Relaxed surfaces of Ac2GaN3 (C2/c)

Miller indices refer to the conventional cell with roughly a = 5.8 Å, b = 11.3 Å, c = 12.4 Å, beta = 93.0°. A slab's termination, or an adsorbate's site, needn't be the most stable one. Unless it was free, the lattice is the bulk crystal's, which may come from another functional.

A (10-1) slab (32 Ac, 16 Ga and 48 N atoms), relaxed in r2SCAN+rVV10 with the first 48 atoms held:
96
Lattice="11.235 0 0 0 13.3715 0 0 0 25.4326" pbc="T T F"
Ga 11.23 2.02 10.587
Ac 3.307 2.168 10.62
Ga 5.623 8.705 10.587
Ac 2.311 8.853 10.62
N 9.294 2.261 11.043
Ac 6.786 3.04 11.022
N 1.114 3.591 11.04
N 7.558 8.946 11.043
Ac 10.067 9.726 11.022
N 4.503 10.277 11.04
N 1.052 0.547 11.373
N 5.602 0.547 11.373
N 0.015 7.232 11.373
N 4.566 7.232 11.373
N 4.503 4.188 11.705
Ac 10.067 4.739 11.723
N 7.558 5.518 11.702
N 1.114 10.873 11.705
Ac 6.786 11.425 11.723
N 9.294 12.204 11.702
Ac 2.311 5.611 12.126
Ac 3.307 12.297 12.126
Ga 5.623 5.759 12.158
Ga 11.23 12.445 12.158
Ga 5.612 0.901 13.274
Ac 8.924 1.049 13.307
Ga 0.005 7.587 13.274
Ac 7.928 7.735 13.307
N 3.677 1.142 13.73
Ac 1.168 1.922 13.709
N 6.732 2.473 13.728
N 1.941 7.828 13.73
Ac 4.449 8.607 13.709
N 10.121 9.159 13.728
N 5.633 6.114 14.06
N 10.183 6.114 14.06
N 6.669 12.8 14.06
N 11.22 12.8 14.06
N 10.121 3.069 14.392
Ac 4.449 3.62 14.41
N 1.941 4.4 14.389
N 6.732 9.755 14.392
Ac 1.168 10.306 14.41
N 3.677 11.086 14.389
Ac 7.928 4.493 14.813
Ga 0.005 4.641 14.845
Ac 8.924 11.179 14.813
Ga 5.612 11.327 14.845
Ga 5.543 3.172 8.193
Ac 8.939 3.217 8.19
Ga 0.075 9.857 8.193
Ac 7.914 9.903 8.19
Ac 1.248 4.099 8.439
Ac 4.369 10.785 8.439
N 3.728 3.552 8.483
N 1.89 10.238 8.483
N 11.057 1.771 8.638
N 6.744 4.639 8.584
N 5.795 8.457 8.638
N 10.109 11.324 8.584
N 6.617 1.67 8.683
N 10.236 8.355 8.683
Ac 4.396 6.086 8.964
Ac 1.221 12.772 8.964
N 10.104 5.164 9.085
N 6.749 11.85 9.085
N 1.929 6.406 9.219
N 3.688 13.092 9.219
Ga 5.599 0.141 9.418
Ga 0.019 6.827 9.418
Ac 7.961 6.632 9.455
Ac 8.892 13.317 9.455
Ac 3.274 0.029 15.977
Ga 5.636 6.519 16.015
Ac 2.343 6.715 15.977
Ga 11.216 13.205 16.015
N 9.306 0.254 16.214
N 7.547 6.94 16.214
N 1.131 1.496 16.347
N 4.486 8.182 16.347
Ac 6.839 0.574 16.469
Ac 10.014 7.26 16.469
N 4.618 4.991 16.749
N 0.999 11.677 16.749
N 4.491 2.022 16.848
N 0.178 4.889 16.794
N 1.126 8.708 16.848
N 5.44 11.575 16.794
N 7.507 3.108 16.95
N 9.345 9.794 16.95
Ac 9.987 2.561 16.994
Ac 6.866 9.247 16.994
Ac 2.296 3.443 17.243
Ga 5.692 3.489 17.24
Ac 3.321 10.129 17.243
Ga 11.16 10.175 17.24

A (11-1) slab (24 Ac, 12 Ga and 36 N atoms), relaxed in r2SCAN+rVV10:
72
Lattice="6.3268 0 0 -2.3639 13.1609 0 0 0 29.4817" pbc="T T F"
Ac -2.075 12.938 7.889
Ga 1.665 10.557 8.177
N 0.325 11.853 8.241
Ac -0.058 6.587 8.405
N 0.903 8.846 8.39
N 1.805 1.61 8.617
Ac 3.527 3.355 8.757
N 2.323 5.776 8.756
N 3.377 10.822 9.062
Ga 3.086 0.283 9.265
N 4.908 0.957 9.498
Ac 2.882 8.073 9.695
N -0.266 4.561 10.03
Ac -0.607 10.255 10.192
Ga 1.61 5.096 10.457
N -1.016 7.656 10.571
Ac 0.481 2.131 10.722
N 2.735 3.592 11.068
N 0.013 12.915 11.064
Ac 2.5 11.806 11.386
N 2.016 6.572 11.711
Ac 4.594 5.393 11.839
Ga 0.467 7.801 11.883
N 1.409 9.543 11.863
Ac 3.627 1.723 12.684
Ga -0.869 12.479 12.724
N -1.814 10.733 12.783
N -0.049 0.56 12.962
Ac 3.378 8.482 13.322
N 5.51 3.536 13.361
N -0.34 7.371 13.589
Ac 1.303 5.097 13.804
N 0.701 12.542 14.014
Ga 0.291 2.103 14.137
Ac 0.138 9.949 14.396
N 2.177 2.698 14.525
N 3.413 6.26 14.957
Ac 3.087 12.17 15.086
Ga -1.028 6.856 15.344
N 2.525 9.578 15.468
Ac 4.287 3.861 15.677
N 5.93 1.587 15.893
N 0.079 5.423 16.121
Ac 2.211 0.476 16.16
N -0.688 8.399 16.52
N -1.287 11.387 16.699
Ac 1.962 7.235 16.798
Ga 4.095 9.641 16.757
Ga 5.123 1.158 17.599
Ac 0.996 3.565 17.643
N 1.816 12.577 17.619
N 3.573 2.387 17.771
Ac 0.726 10.313 18.095
N 2.854 5.367 18.413
N 3.213 9.204 18.418
Ac -1.219 6.828 18.76
N 0.279 1.303 18.911
Ga 3.979 3.863 19.025
Ac 3.833 11.865 19.289
N -0.472 4.397 19.451
Ac 2.707 0.886 19.787
N 0.682 8.002 19.984
Ga 2.504 8.675 20.217
N -0.151 11.298 20.42
N 3.267 3.183 20.726
Ac 2.063 5.603 20.725
N 3.784 7.348 20.864
N 4.686 0.112 21.092
Ac 5.647 2.372 21.076
N 2.9 10.267 21.241
Ga 1.56 11.563 21.305
Ac -1.026 9.182 21.593

A (100) slab (32 Ac, 16 Ga and 48 N atoms), relaxed in r2SCAN+rVV10 with the first 44 atoms held:
96
Lattice="11.235 0 0 0 12.3637 0 0 0 27.425" pbc="T T F"
N 3.677 1.851 11.848
N 7.558 8.033 11.848
N 1.114 6.01 12.09
N 10.121 12.192 12.09
Ac 1.168 1.159 12.206
Ac 8.924 2.119 12.189
Ga 5.612 2.267 12.154
Ac 10.067 7.34 12.206
Ac 2.311 8.301 12.189
Ga 5.623 8.448 12.154
Ac 3.307 4.545 12.33
Ac 6.786 5.506 12.313
Ac 7.928 10.727 12.33
Ac 4.449 11.688 12.313
N 6.732 0.654 12.429
Ga 11.23 4.398 12.365
N 4.503 6.836 12.429
Ga 0.005 10.58 12.365
N 9.294 4.813 12.671
N 1.941 10.995 12.671
N 1.052 3.413 13.713
N 5.602 3.413 13.713
N 5.633 9.594 13.713
N 10.183 9.594 13.713
N 9.294 2.012 14.754
N 1.941 8.194 14.754
N 6.732 6.171 14.996
N 4.503 12.353 14.996
Ac 6.786 1.319 15.112
Ac 3.307 2.28 15.095
Ga 11.23 2.427 15.06
Ac 4.449 7.501 15.112
Ac 7.928 8.462 15.095
Ga 0.005 8.609 15.06
Ac 8.924 4.706 15.236
Ac 1.168 5.667 15.219
Ac 2.311 10.888 15.236
Ac 10.067 11.848 15.219
N 1.114 0.815 15.335
Ga 5.612 4.559 15.271
N 10.121 6.997 15.335
Ga 5.623 10.74 15.271
N 3.677 4.974 15.577
N 7.558 11.156 15.577
N 9.981 9.275 8.197
N 5.347 2.671 8.273
N 9.215 1.822 9.108
Ac 8.031 8.129 9.114
Ac 6.81 1.108 9.221
Ac 3.276 2.013 9.247
N 6.632 5.826 9.25
N 1.933 7.827 9.195
Ga 11.202 8.282 9.218
Ac 9.95 11.369 9.295
Ga 5.565 4.171 9.377
Ac 8.726 4.42 9.448
Ac 4.375 7.051 9.391
N 1.015 0.446 9.465
Ga 11.022 1.903 9.467
Ac 1.107 5.462 9.509
Ac 2.251 10.555 9.474
N 4.407 12.039 9.496
N 10.09 6.597 9.703
Ga 5.58 10.583 9.667
N 7.436 10.703 9.74
N 3.631 4.745 9.869
N 0.2 3.276 10.724
N 4.56 9.337 10.704
N 0.119 9.458 10.835
N 6.771 3.273 10.867
N 11.116 3.549 16.59
N 4.464 9.734 16.558
N 6.675 3.67 16.721
N 11.035 9.731 16.701
N 7.604 8.262 17.556
N 3.799 2.304 17.685
N 1.145 6.41 17.722
Ga 5.655 2.424 17.758
N 6.828 0.968 17.929
Ac 10.128 7.545 17.916
N 10.22 0.197 17.96
Ac 8.984 2.452 17.951
Ac 6.86 5.956 18.034
Ac 2.509 8.587 17.977
Ga 5.67 8.836 18.048
Ga 0.213 11.104 17.958
Ac 1.285 1.638 18.13
Ga 0.033 4.725 18.207
N 9.302 5.18 18.23
N 4.603 7.181 18.175
Ac 7.959 10.994 18.178
Ac 4.425 11.899 18.204
Ac 3.204 4.878 18.312
N 2.02 11.185 18.317
N 1.254 3.732 19.228
N 5.888 10.337 19.152
